Relaxed point defects in PtO2 (P-3m1)

Each is one defect in a periodic cell, named by the atoms that it adds and removes. Nearby atoms may have rearranged, and its site needn't be the most stable one. Unless it was free, the lattice is the bulk crystal's, which may come from another functional.

One Pt vacancy (O48Pt23, charge -4), loosely relaxed in r2SCAN+rVV10:
71
Lattice="6.2442 0 -8.0486 -3.1221 5.4076 -8.0486 3.1221 5.4076 8.0486" pbc="T T T"
Pt 0.003 5.406 -12.076
Pt 3.126 5.407 -12.114
O 1.572 4.51 -11.159
O 4.679 4.507 -11.159
O 3.127 7.2 -11.159
O 3.108 3.608 -9.009
O 1.574 6.321 -9.007
O 4.688 6.292 -9.009
Pt 4.707 2.665 -8.052
Pt -0.044 5.409 -8.05
Pt 4.708 8.149 -8.052
Pt 3.124 5.407 -8.049
O 3.13 1.795 -7.107
O 1.572 4.491 -7.093
O 4.692 4.52 -7.091
O -0.006 7.206 -7.107
O 3.109 7.209 -7.092
O 6.247 7.216 -7.106
O 6.244 1.93 -7.045
O -1.449 4.441 -7.043
O 4.578 9.851 -7.049
O 4.677 0.905 -4.983
O 0.014 3.575 -4.98
O 3.125 3.601 -4.961
O 6.265 3.63 -4.974
O -1.55 6.314 -4.984
O 1.562 6.308 -4.963
O 4.689 6.311 -4.961
O 3.097 9.016 -4.978
O 6.25 9.004 -4.984
Pt 1.567 2.696 -4.01
Pt 4.693 2.703 -4.042
Pt 0 5.4 -4.045
Pt 3.126 5.406 -4.027
Pt 6.251 5.412 -4.009
Pt -1.557 8.11 -4.027
Pt 1.559 8.11 -4.011
Pt 4.685 8.117 -4.043
O 0.001 1.809 -3.07
O 3.154 1.796 -3.076
O 1.562 4.502 -3.092
O 4.689 4.504 -3.091
O 7.801 4.499 -3.069
O -0.014 7.182 -3.08
O 3.126 7.211 -3.093
O 6.237 7.237 -3.074
O 1.574 9.907 -3.071
O 1.668 0.962 -1.008
O 3.137 3.605 -0.965
O 1.553 6.294 -0.964
O 4.673 6.322 -0.963
O 7.696 6.372 -1.009
O 0.002 8.884 -1.01
O 0 3.596 -0.949
O 6.253 3.608 -0.948
O 3.116 9.019 -0.947
Pt 1.539 2.663 -0.004
Pt 4.684 2.704 -0.004
Pt -0.001 5.407 -0.004
Pt 3.122 5.407 -0.007
Pt 6.287 5.406 -0.004
Pt 4.684 8.11 -0.003
Pt 1.539 8.15 -0.003
O 1.556 4.522 0.952
O 4.671 4.493 0.952
O 3.138 7.206 0.953
O 3.124 3.613 3.105
O 1.572 6.304 3.106
O 4.679 6.303 3.105
Pt 1.564 8.11 4.022
Pt 3.126 5.406 4.06

One Pt vacancy (O48Pt23, charge -3, atomic moments summing to 0.9 μB), loosely relaxed in r2SCAN+rVV10:
71
Lattice="6.2442 0 -8.0486 -3.1221 5.4076 -8.0486 3.1221 5.4076 8.0486" pbc="T T T"
Pt 3.126 5.407 -12.111
O 1.572 4.509 -11.157
O 4.68 4.509 -11.159
O 3.124 7.201 -11.158
O 3.109 3.607 -9.004
O 1.561 6.316 -8.996
O 4.688 6.297 -9.002
Pt 4.706 2.668 -8.058
Pt -0.06 5.408 -8.05
Pt 3.122 5.407 -8.049
Pt 4.707 8.145 -8.045
O 3.134 1.797 -7.107
O 6.245 1.937 -7.054
O 1.56 4.496 -7.105
O 4.691 4.515 -7.1
O -0.009 7.207 -7.106
O 3.109 7.208 -7.097
O 6.247 7.214 -7.1
O -1.442 4.435 -7.043
O 4.568 9.844 -7.048
O 4.677 0.904 -4.983
O 0.015 3.579 -4.969
O 3.123 3.604 -4.964
O 6.26 3.627 -4.968
O -1.551 6.314 -4.983
O 1.564 6.309 -4.963
O 4.688 6.309 -4.962
O 3.101 9.013 -4.968
O 6.249 9.004 -4.982
Pt 1.567 2.698 -4.013
Pt 4.691 2.704 -4.043
Pt 0.001 5.402 -4.043
Pt 3.125 5.406 -4.027
Pt 6.25 5.411 -4.011
Pt -1.558 8.11 -4.027
Pt 1.56 8.109 -4.011
Pt 4.684 8.115 -4.041
Pt 3.125 10.814 -4.027
O 0.002 1.809 -3.072
O 3.15 1.799 -3.086
O 1.563 4.504 -3.092
O 4.687 4.503 -3.091
O 7.802 4.499 -3.071
O -0.009 7.185 -3.086
O 3.128 7.209 -3.09
O 6.236 7.233 -3.085
O 1.573 9.908 -3.071
O 1.678 0.97 -1.008
O 0.001 3.599 -0.954
O 3.137 3.605 -0.958
O 1.555 6.299 -0.955
O 4.686 6.317 -0.951
O 7.689 6.378 -1.009
O 0.002 8.877 -1.001
O 6.257 3.606 -0.949
O 3.114 9.017 -0.947
Pt 1.541 2.667 -0.008
Pt 4.684 2.703 -0.004
Pt 0 5.407 -0.004
Pt 3.125 5.407 -0.006
Pt 6.304 5.406 -0.005
Pt 1.54 8.147 0.003
Pt 4.685 8.11 -0.003
O 1.558 4.517 0.945
O 4.685 4.497 0.941
O 3.138 7.206 0.948
O 3.126 3.612 3.104
O 1.571 6.304 3.104
O 4.679 6.303 3.103
Pt 1.564 8.11 4.021
Pt 3.125 5.405 4.057

One interstitial O atom (O49Pt24, charge -2), relaxed in r2SCAN+rVV10:
73
Lattice="6.2442 0 -8.0486 -3.1221 5.4076 -8.0486 3.1221 5.4076 8.0486" pbc="T T T"
O 4.03 5.935 -13.548
Pt 2.994 5.338 -12.074
O 4.639 4.53 -11.176
O 3.115 7.16 -11.166
O 1.465 4.456 -11.003
O 1.564 6.308 -9.054
O 3.079 3.61 -9.033
O 4.675 6.299 -9.021
Pt 4.653 2.704 -8.127
Pt -0.017 5.393 -8.145
Pt 3.102 5.399 -8.085
Pt 6.224 5.389 -8.075
Pt 4.673 8.095 -8.073
O 3.108 1.796 -7.152
O 6.208 1.818 -7.242
O -1.576 4.461 -7.23
O 1.526 4.503 -7.152
O -0.011 7.199 -7.225
O 4.656 4.481 -7.139
O 3.102 7.194 -7.137
O 6.236 7.19 -7.138
O 4.682 9.903 -7.144
O -1.085 6.589 -5.072
O 0.011 3.621 -4.956
O 3.112 3.601 -4.957
O 6.247 3.6 -4.957
O 6.14 8.953 -4.954
O 4.578 0.856 -4.95
O 1.606 6.312 -4.897
O 4.654 6.299 -4.94
O 3.1 9.007 -4.924
Pt 1.551 2.691 -4.012
Pt 4.666 2.674 -4.026
Pt 0.058 5.417 -3.959
Pt 3.125 5.377 -3.968
Pt 6.224 5.403 -4.009
Pt 1.569 8.111 -3.952
Pt 4.634 8.082 -3.956
Pt 7.775 8.119 -4.025
Pt -1.526 8.154 -3.957
Pt 3.069 10.793 -3.962
O -0.025 1.83 -3.064
O 4.691 4.461 -3.069
O 3.094 1.787 -3.049
O 1.57 4.439 -3.016
O 7.751 4.54 -3.016
O 0.043 7.225 -2.98
O 3.102 7.17 -2.997
O 6.212 7.193 -3.049
O 1.521 9.907 -3.011
O 1.541 0.901 -1.049
O -0.026 3.618 -1.006
O 3.132 3.613 -0.992
O 6.248 3.598 -0.969
O 1.545 6.265 -0.976
O 4.671 6.293 -0.97
O 7.779 6.305 -1.011
O -0.026 8.985 -0.994
O 3.108 8.981 -0.993
Pt 1.546 2.701 -0.097
Pt 4.681 2.697 -0.055
Pt 1.544 8.08 -0.066
Pt 3.11 5.388 -0.022
Pt 6.237 5.398 -0.033
Pt 4.66 8.099 -0.034
O 1.54 4.47 0.909
O 4.682 4.486 0.92
O 3.096 7.191 0.909
O 3.154 3.64 3.144
O 1.546 6.312 3.109
O 4.656 6.291 3.102
Pt 3.098 5.424 4.079
Pt 3.102 5.396 7.956

One interstitial O atom (O49Pt24, charge -1, atomic moments summing to 0.9 μB), loosely relaxed in r2SCAN+rVV10:
73
Lattice="6.2442 0 -8.0486 -3.1221 5.4076 -8.0486 3.1221 5.4076 8.0486" pbc="T T T"
O 3.199 5.411 -14.084
Pt 3.091 5.381 -12.061
Pt 4.683 2.691 -11.999
Pt -0.022 5.403 -11.991
Pt 4.703 8.121 -11.991
O 1.552 4.504 -11.054
O 4.644 4.523 -11.106
O 3.124 7.154 -11.116
O 3.093 3.621 -9.067
O 1.591 6.336 -9.06
O 4.694 6.296 -9.047
Pt 4.674 2.726 -8.145
Pt 0.02 5.402 -8.14
Pt 3.124 5.413 -8.113
Pt 4.676 8.109 -8.117
O 3.126 1.801 -7.191
O 6.23 1.903 -7.214
O -1.457 4.447 -7.224
O 1.571 4.511 -7.175
O 4.672 4.504 -7.168
O -0.004 7.203 -7.184
O 3.129 7.201 -7.158
O 6.255 7.219 -7.178
O 4.598 9.888 -7.2
O 4.594 0.926 -4.88
O -0.004 3.617 -4.895
O 3.129 3.609 -4.92
O 6.253 3.593 -4.899
O 1.571 6.303 -4.903
O 4.674 6.312 -4.91
O -1.442 6.371 -4.859
O 6.221 8.91 -4.865
O 3.125 9.007 -4.889
Pt 1.565 2.702 -3.981
Pt 4.676 2.702 -3.958
Pt 3.125 5.4 -3.967
Pt 6.246 5.404 -3.979
Pt 1.56 8.108 -3.965
Pt 0.023 5.414 -3.934
Pt 4.67 8.086 -3.927
O 0.024 1.801 -3.028
O 3.105 1.806 -3.022
O 1.595 4.475 -3.018
O 4.694 4.516 -3.032
O 7.798 4.54 -3.018
O 0.022 7.224 -3
O 3.088 7.188 -3.011
O 6.247 7.182 -3.013
O 1.536 9.896 -3.014
O 1.526 0.886 -0.978
O -0.001 3.633 -1.018
O 3.152 3.609 -1.003
O 6.233 3.592 -1.011
O 1.554 6.27 -1.009
O 4.658 6.325 -1.016
O 7.814 6.309 -1.016
O 3.143 9.004 -1.026
O -0.006 9.063 -0.97
Pt 1.564 2.719 -0.085
Pt 4.689 2.703 -0.051
Pt 0.002 5.409 -0.05
Pt 3.122 5.404 -0.063
Pt 6.226 5.408 -0.093
Pt 1.578 8.101 -0.093
Pt 4.682 8.112 -0.064
Pt 9.344 5.428 -0.022
O 1.571 4.503 0.882
O 4.686 4.516 0.882
O 3.122 7.199 0.873
O 3.126 3.619 3.143
O 1.569 6.31 3.136
O 4.68 6.298 3.133
Pt 3.121 5.41 4.083

One interstitial Pt atom (O48Pt25, charge +4), loosely relaxed in r2SCAN+rVV10:
73
Lattice="6.2442 0 -8.0486 -3.1221 5.4076 -8.0486 3.1221 5.4076 8.0486" pbc="T T T"
Pt 3.122 5.406 -14.088
Pt -0.02 5.395 -12.015
Pt 3.116 5.421 -11.511
O 4.791 4.445 -10.916
O 1.442 4.455 -10.91
O 3.123 7.351 -10.908
O 3.128 3.618 -8.964
O 1.595 6.292 -8.966
O 4.673 6.282 -8.967
Pt 4.663 2.69 -8.106
Pt 0.021 5.418 -8.113
Pt 4.708 8.075 -8.108
Pt 3.132 5.396 -7.993
Pt 1.593 8.116 -8.046
O 6.256 1.616 -7.325
O -1.696 4.567 -7.335
O 4.837 9.992 -7.32
O 3.133 1.8 -7.139
O 1.526 4.5 -7.1
O 4.711 4.458 -7.098
O 0.012 7.188 -7.143
O 3.155 7.231 -7.095
O 6.247 7.193 -7.149
O 3.145 3.596 -4.959
O 1.526 6.301 -4.967
O 4.678 6.354 -4.96
O -0.009 3.605 -4.94
O 6.242 3.62 -4.93
O 3.112 9.034 -4.936
O -1.714 6.229 -4.76
O 6.233 9.197 -4.753
O 4.819 0.839 -4.743
Pt -1.54 2.716 -3.973
Pt 1.579 2.702 -4.028
Pt 7.782 2.738 -3.971
Pt 4.7 2.75 -3.959
Pt 0.008 5.379 -3.973
Pt 3.115 5.42 -4.041
Pt 6.232 5.449 -4.025
Pt 1.531 8.106 -4.033
Pt 4.635 8.129 -3.965
O -0.005 1.787 -3.115
O 3.128 1.826 -3.062
O 1.569 4.518 -3.09
O 4.664 4.541 -3.076
O 7.816 4.532 -3.112
O -0.004 7.197 -3.076
O 3.106 7.205 -3.085
O 6.222 7.23 -3.067
O 1.529 9.929 -3.113
O 1.682 0.951 -1.168
O 7.699 6.368 -1.163
O 0.001 8.87 -1.17
O 0.023 3.583 -0.963
O 6.25 3.616 -0.956
O 1.581 6.272 -0.953
O 3.118 8.988 -0.968
O 3.14 3.609 -0.946
O 4.676 6.295 -0.941
Pt 1.611 2.684 -0.065
Pt 6.238 5.434 -0.058
Pt 1.546 8.063 -0.071
Pt 0.013 5.365 -0.005
Pt 3.131 5.393 0.01
Pt 4.666 8.111 -0.002
O 1.567 4.459 0.93
O 4.719 4.512 0.936
O 3.1 7.217 0.929
O 3.09 3.582 3.065
O 4.72 6.313 3.07
O 1.535 6.355 3.068
Pt 3.113 5.417 3.963
Pt 3.129 5.393 7.482

One interstitial Pt atom (O48Pt25, charge +2, atomic moments summing to 1.9 μB), loosely relaxed in r2SCAN+rVV10:
73
Lattice="6.2442 0 -8.0486 -3.1221 5.4076 -8.0486 3.1221 5.4076 8.0486" pbc="T T T"
Pt 3.123 5.407 -14.088
Pt 4.704 2.703 -11.963
Pt -0.019 5.396 -11.967
Pt 4.676 8.14 -11.962
Pt 3.119 5.414 -11.531
O 4.779 4.446 -10.89
O 1.453 4.459 -10.893
O 3.125 7.331 -10.89
O 3.093 3.626 -8.998
O 1.603 6.314 -8.999
O 4.677 6.261 -9
Pt 4.663 2.702 -8.164
Pt 0.02 5.417 -8.161
Pt 4.692 8.081 -8.165
Pt 3.124 5.4 -8.024
O 6.254 1.691 -7.393
O -1.653 4.544 -7.388
O 4.772 9.962 -7.394
O 3.137 1.797 -7.185
O 0.002 7.193 -7.184
O 6.238 7.208 -7.186
O 1.523 4.51 -7.126
O 4.697 4.457 -7.128
O 3.157 7.233 -7.129
O -0.013 3.608 -4.894
O 3.157 3.592 -4.94
O 6.252 3.605 -4.893
O 1.522 6.293 -4.936
O 4.68 6.357 -4.938
O 3.122 9.028 -4.895
O 4.776 0.861 -4.69
O -1.649 6.26 -4.684
O 6.236 9.123 -4.686
Pt 1.586 2.697 -4.009
Pt 3.121 5.413 -4.023
Pt 6.238 5.443 -4.006
Pt 1.536 8.099 -4.006
Pt 4.699 2.744 -3.914
Pt 0.018 5.381 -3.909
Pt 4.642 8.115 -3.911
O 0.03 1.78 -3.081
O 1.602 4.491 -3.059
O 4.676 4.556 -3.058
O 7.812 4.553 -3.079
O 3.084 7.188 -3.057
O 1.521 9.907 -3.08
O 3.124 1.825 -3.027
O 0.013 7.201 -3.02
O 6.225 7.209 -3.022
O 1.67 0.946 -1.186
O 7.71 6.367 -1.189
O -0.002 8.89 -1.189
O 0.02 3.604 -1.008
O 3.162 3.626 -0.973
O 6.233 3.612 -1.011
O 1.569 6.257 -0.972
O 4.644 6.322 -0.972
O 3.122 8.988 -1.004
Pt 1.603 2.698 -0.12
Pt 6.227 5.432 -0.121
Pt 1.547 8.07 -0.117
Pt 4.71 2.714 -0.025
Pt 0.007 5.37 -0.024
Pt 3.125 5.4 -0.008
Pt 4.659 8.116 -0.021
O 1.565 4.456 0.908
O 4.723 4.52 0.906
O 3.089 7.221 0.91
O 3.089 3.58 3.099
O 4.722 6.303 3.095
O 1.548 6.356 3.098
Pt 3.121 5.413 3.994
Pt 3.126 5.399 7.501

One interstitial Pt atom (O48Pt25, charge +3, atomic moments summing to 1 μB), loosely relaxed in r2SCAN+rVV10:
73
Lattice="6.2442 0 -8.0486 -3.1221 5.4076 -8.0486 3.1221 5.4076 8.0486" pbc="T T T"
Pt 3.122 5.407 -14.087
Pt 4.672 2.728 -12.008
Pt -0.064 5.42 -11.953
Pt 3.071 5.446 -11.519
O 1.42 4.474 -10.891
O 4.758 4.465 -10.927
O 3.096 7.364 -10.892
O 3.157 3.606 -8.983
O 1.648 6.306 -8.993
O 4.712 6.267 -8.983
Pt 0.065 5.393 -8.175
Pt 4.695 2.677 -8.119
Pt 1.626 8.104 -8.052
Pt 4.744 8.062 -8.122
Pt 3.166 5.387 -8.014
O -1.594 4.511 -7.418
O 6.287 1.616 -7.345
O 4.861 9.97 -7.328
O 0.041 7.156 -7.177
O 6.298 7.184 -7.178
O 3.161 1.791 -7.143
O 4.734 4.447 -7.108
O 1.559 4.489 -7.137
O 3.189 7.217 -7.105
O 1.498 6.314 -4.971
O -0.037 3.614 -4.936
O 3.114 3.608 -4.93
O 6.192 3.629 -4.901
O 4.65 6.376 -4.949
O 3.083 9.064 -4.903
O 4.718 0.895 -4.661
O -1.738 6.252 -4.75
O 6.202 9.198 -4.733
Pt 1.542 2.719 -4.007
Pt 7.746 2.752 -3.957
Pt -0.023 5.394 -3.971
Pt 3.084 5.437 -4.033
Pt 6.201 5.466 -4.012
Pt 1.498 8.117 -4.027
Pt 4.651 2.772 -3.898
Pt 4.606 8.147 -3.941
O -0.034 1.8 -3.096
O 1.541 4.532 -3.082
O 7.778 4.547 -3.095
O 4.638 4.586 -3.053
O -0.038 7.207 -3.073
O 3.067 7.217 -3.077
O 6.199 7.246 -3.05
O 1.475 9.915 -3.086
O 3.076 1.852 -3.006
O 1.703 0.931 -1.188
O 7.732 6.348 -1.152
O 0.027 8.858 -1.186
O 0.047 3.567 -0.98
O 3.179 3.596 -0.953
O 6.284 3.607 -0.957
O 1.607 6.227 -0.977
O 3.17 8.961 -1.025
O 4.705 6.281 -0.948
Pt 1.64 2.666 -0.089
Pt 6.268 5.419 -0.059
Pt 1.595 8.042 -0.133
Pt 0.045 5.347 -0.018
Pt 3.161 5.376 0.002
Pt 4.703 8.095 -0.023
O 1.595 4.437 0.918
O 4.747 4.499 0.941
O 3.131 7.206 0.899
O 3.056 3.597 3.075
O 4.686 6.324 3.107
O 1.51 6.367 3.078
Pt 3.079 5.427 3.984
Pt 3.174 5.368 7.489

One interstitial Pt atom (O48Pt25, charge +1, atomic moments summing to 1 μB), loosely relaxed in r2SCAN+rVV10:
73
Lattice="6.2442 0 -8.0486 -3.1221 5.4076 -8.0486 3.1221 5.4076 8.0486" pbc="T T T"
Pt 3.122 5.407 -14.087
Pt 4.686 2.707 -11.964
Pt -0.047 5.41 -11.937
Pt 3.098 5.424 -11.54
O 1.445 4.476 -10.884
O 4.764 4.454 -10.903
O 3.112 7.334 -10.891
O 3.107 3.627 -9.008
O 1.646 6.331 -9.014
O 4.701 6.255 -9.003
Pt 4.682 2.698 -8.163
Pt 0.048 5.403 -8.19
Pt 4.718 8.076 -8.155
Pt 1.615 8.117 -8.07
Pt 3.147 5.398 -8.032
O 6.273 1.685 -7.385
O -1.601 4.518 -7.413
O 4.799 9.96 -7.367
O 3.15 1.8 -7.179
O 0.024 7.176 -7.2
O 6.272 7.196 -7.195
O 1.544 4.506 -7.144
O 4.71 4.452 -7.126
O 3.18 7.224 -7.122
O -0.026 3.605 -4.9
O 3.139 3.603 -4.924
O 6.218 3.617 -4.884
O 1.507 6.296 -4.948
O 4.658 6.371 -4.932
O 3.099 9.045 -4.879
O 4.724 0.888 -4.665
O -1.676 6.261 -4.711
O 6.216 9.128 -4.694
Pt 1.567 2.703 -3.999
Pt 3.1 5.425 -4.016
Pt 6.218 5.456 -4.002
Pt 1.51 8.104 -4.009
Pt 7.772 2.737 -3.924
Pt 4.67 2.756 -3.886
Pt -0.002 5.385 -3.924
Pt 4.623 8.128 -3.902
O 0.017 1.779 -3.072
O 1.584 4.497 -3.056
O 7.788 4.558 -3.076
O 3.052 7.195 -3.052
O 1.477 9.89 -3.065
O 3.098 1.839 -2.999
O 4.661 4.593 -3.041
O -0.015 7.201 -3.035
O 6.21 7.221 -3.018
O 1.678 0.93 -1.195
O 7.725 6.359 -1.175
O 0.012 8.887 -1.188
O 0.035 3.592 -1.013
O 3.193 3.618 -0.979
O 6.261 3.612 -0.995
O 1.585 6.22 -0.989
O 4.662 6.316 -0.975
O 3.148 8.974 -1.031
Pt 1.622 2.685 -0.128
Pt 6.247 5.428 -0.106
Pt 1.576 8.058 -0.145
Pt 0.027 5.357 -0.029
Pt 3.146 5.388 -0.014
Pt 4.679 8.11 -0.031
O 1.587 4.442 0.901
O 4.739 4.518 0.918
O 3.107 7.211 0.893
O 3.065 3.589 3.092
O 4.701 6.307 3.113
O 1.535 6.361 3.096
Pt 3.098 5.415 4.002
Pt 3.147 5.39 7.509

O in place of one Pt atom (O49Pt23, charge -2, atomic moments summing to 1.8 μB), loosely relaxed in r2SCAN+rVV10:
72
Lattice="6.2442 0 -8.0486 -3.1221 5.4076 -8.0486 3.1221 5.4076 8.0486" pbc="T T T"
Pt 4.682 2.703 -12.069
Pt 3.124 5.406 -12.104
O 1.566 4.508 -11.156
O 3.125 7.202 -11.156
O 4.674 4.507 -11.143
O 3.101 3.609 -8.971
O 1.575 6.317 -8.963
O 4.682 6.29 -8.969
Pt 1.563 2.701 -8.018
Pt 4.703 2.664 -8.034
Pt -0.034 5.408 -8.026
Pt 3.121 5.398 -8.015
Pt 6.243 5.399 -8.029
Pt 1.558 8.108 -8.017
Pt 4.674 8.132 -8.009
O 3.13 1.795 -7.076
O 6.244 1.921 -7.056
O 1.556 4.492 -7.069
O 4.696 4.498 -7.08
O -0.009 7.205 -7.075
O 3.114 7.203 -7.065
O 6.245 7.212 -7.084
O 4.563 9.857 -7.052
O -1.44 4.448 -7.049
O 4.683 0.904 -4.983
O 3.12 3.604 -4.96
O 6.251 3.622 -4.97
O -1.551 6.305 -4.977
O 1.559 6.302 -4.961
O 4.68 6.308 -4.966
O 3.106 9.01 -4.971
O 6.248 9.005 -4.977
O 0.01 3.592 -4.949
Pt 1.565 2.699 -4.008
Pt 4.69 2.703 -4.041
Pt -0.001 5.401 -4.027
Pt 3.122 5.405 -4.023
Pt 6.242 5.41 -4.022
Pt 1.56 8.109 -4.027
Pt 4.681 8.114 -4.041
O -0.001 1.804 -3.07
O 3.149 1.797 -3.095
O 1.564 4.504 -3.079
O 4.685 4.503 -3.09
O 7.792 4.496 -3.091
O -0.009 7.199 -3.091
O 3.123 7.21 -3.092
O 6.229 7.225 -3.092
O 1.577 9.906 -3.092
O 1.756 1.002 -1.004
O 7.609 6.411 -1.007
O 0 8.932 -0.978
O 0.001 10.339 -0.999
O -0.001 3.595 -0.939
O 3.142 3.608 -0.923
O 6.237 3.602 -0.922
O 1.559 6.291 -0.923
O 4.668 6.317 -0.917
O 3.129 9.013 -0.922
Pt 1.541 2.665 0.014
Pt 3.121 5.399 0.03
Pt 6.277 5.407 0.02
Pt 1.57 8.133 0.038
O 1.548 4.5 0.966
O 4.686 4.494 0.978
O 3.129 7.203 0.981
O 3.123 3.613 3.089
O 1.567 6.308 3.098
O 4.675 6.309 3.097
Pt 1.56 2.701 4.009
Pt 3.122 5.407 4.043
Pt 6.249 5.407 4.011

O in place of one Pt atom (O49Pt23, charge -4), loosely relaxed in r2SCAN+rVV10:
72
Lattice="6.2442 0 -8.0486 -3.1221 5.4076 -8.0486 3.1221 5.4076 8.0486" pbc="T T T"
Pt 3.126 5.403 -12.118
O 1.57 4.512 -11.163
O 3.134 7.2 -11.172
O 4.67 4.504 -11.146
O 3.106 3.623 -8.969
O 1.573 6.323 -8.967
O 4.676 6.295 -8.958
Pt 1.571 2.706 -8.012
Pt 4.701 2.682 -8.017
Pt -0.041 5.415 -8.017
Pt 3.114 5.407 -8
Pt 6.244 5.412 -8.008
Pt 1.551 8.114 -8.012
Pt 4.674 8.136 -7.982
O 3.134 1.801 -7.067
O -0.013 7.211 -7.067
O 6.247 7.214 -7.056
O 6.246 1.925 -7.035
O -1.458 4.45 -7.02
O 1.563 4.488 -7.049
O 4.693 4.531 -7.047
O 3.079 7.202 -7.035
O 4.587 9.863 -7.024
O 4.694 0.909 -4.997
O 0.008 3.578 -4.96
O 3.12 3.599 -4.957
O 6.261 3.634 -4.99
O -1.548 6.295 -4.994
O 1.552 6.289 -4.971
O 4.666 6.316 -4.969
O 3.097 9.017 -4.993
O 6.247 8.999 -4.979
Pt 1.565 2.692 -4.004
Pt 4.695 2.703 -4.05
Pt -0.005 5.391 -4.04
Pt 3.117 5.402 -4.027
Pt 6.24 5.413 -4.027
Pt 1.556 8.109 -4.041
Pt 4.675 8.116 -4.046
Pt 7.802 8.106 -4.017
O -0.001 1.8 -3.065
O 3.161 1.79 -3.088
O 1.558 4.498 -3.08
O 4.686 4.504 -3.095
O 7.785 4.49 -3.1
O -0.016 7.185 -3.103
O 3.111 7.211 -3.102
O 6.222 7.231 -3.08
O 1.586 9.902 -3.103
O 0.002 10.193 -1.199
O 1.739 1.027 -1.004
O 7.627 6.435 -1.005
O 0.001 8.832 -1.026
O -0.002 3.612 -0.918
O 3.14 3.62 -0.927
O 6.234 3.608 -0.905
O 1.562 6.295 -0.916
O 4.674 6.324 -0.925
O 3.134 9.019 -0.906
Pt 1.544 2.683 0.029
Pt 3.129 5.408 0.039
Pt 6.285 5.415 0.028
Pt 1.571 8.135 0.062
O 1.554 4.534 0.995
O 4.678 4.493 0.994
O 3.162 7.2 1.006
O 3.122 3.619 3.078
O 1.57 6.31 3.1
O 4.674 6.307 3.095
Pt 1.562 2.701 3.991
Pt 3.123 5.406 4.046
Pt 6.253 5.407 4

O in place of one Pt atom (O49Pt23, charge -1, atomic moments summing to 2.7 μB), loosely relaxed in r2SCAN+rVV10:
72
Lattice="6.2442 0 -8.0486 -3.1221 5.4076 -8.0486 3.1221 5.4076 8.0486" pbc="T T T"
Pt 4.681 2.71 -12.072
Pt 3.123 5.412 -12.097
O 1.564 4.512 -11.152
O 4.676 4.512 -11.141
O 3.123 7.208 -11.147
O 3.109 3.587 -8.972
O 1.572 6.302 -8.971
O 4.682 6.282 -8.981
Pt 4.702 2.652 -8.041
Pt -0.026 5.398 -8.041
Pt 3.121 5.384 -8.03
Pt 6.243 5.387 -8.043
Pt 1.557 8.095 -8.027
Pt 4.665 8.114 -8.028
O 3.128 1.782 -7.082
O -1.448 4.442 -7.076
O 1.558 4.48 -7.084
O 4.696 4.485 -7.098
O -0.006 7.191 -7.081
O 3.123 7.192 -7.087
O 6.245 7.199 -7.103
O 4.57 9.85 -7.078
O 6.243 1.977 -7.044
O 4.681 0.909 -4.979
O 0.006 3.606 -4.954
O 3.123 3.611 -4.964
O 6.255 3.628 -4.957
O -1.553 6.315 -4.969
O 1.56 6.311 -4.96
O 4.685 6.31 -4.964
O 3.107 9.018 -4.969
O 6.246 9.014 -4.978
Pt 3.124 0.006 -4.034
Pt 1.565 2.707 -4.017
Pt 4.69 2.71 -4.037
Pt 0 5.41 -4.022
Pt 3.123 5.411 -4.023
Pt 6.244 5.416 -4.015
Pt 1.56 8.116 -4.024
Pt 4.681 8.119 -4.04
O 0 1.81 -3.078
O 3.143 1.807 -3.1
O 1.564 4.509 -3.081
O 4.684 4.508 -3.085
O 7.804 4.507 -3.078
O -0.004 7.21 -3.082
O 3.124 7.216 -3.09
O 6.23 7.232 -3.095
O 1.567 9.915 -3.086
O 1.779 1.016 -1.027
O 7.585 6.423 -1.028
O -0.001 3.582 -0.949
O 3.134 3.586 -0.924
O 6.232 3.593 -0.935
O 1.559 6.283 -0.934
O 4.671 6.302 -0.924
O 0 8.977 -0.924
O 3.134 9.002 -0.935
O 0 10.351 -0.675
Pt 1.541 2.652 0.008
Pt 3.121 5.385 0.017
Pt 6.269 5.398 0.006
Pt 1.579 8.115 0.021
Pt 4.686 8.095 0.021
O 1.548 4.487 0.95
O 4.684 4.481 0.963
O 3.121 7.191 0.96
O 3.121 3.615 3.091
O 1.562 6.313 3.095
O 4.677 6.315 3.089
Pt 1.561 2.709 4.021
Pt 3.122 5.415 4.036
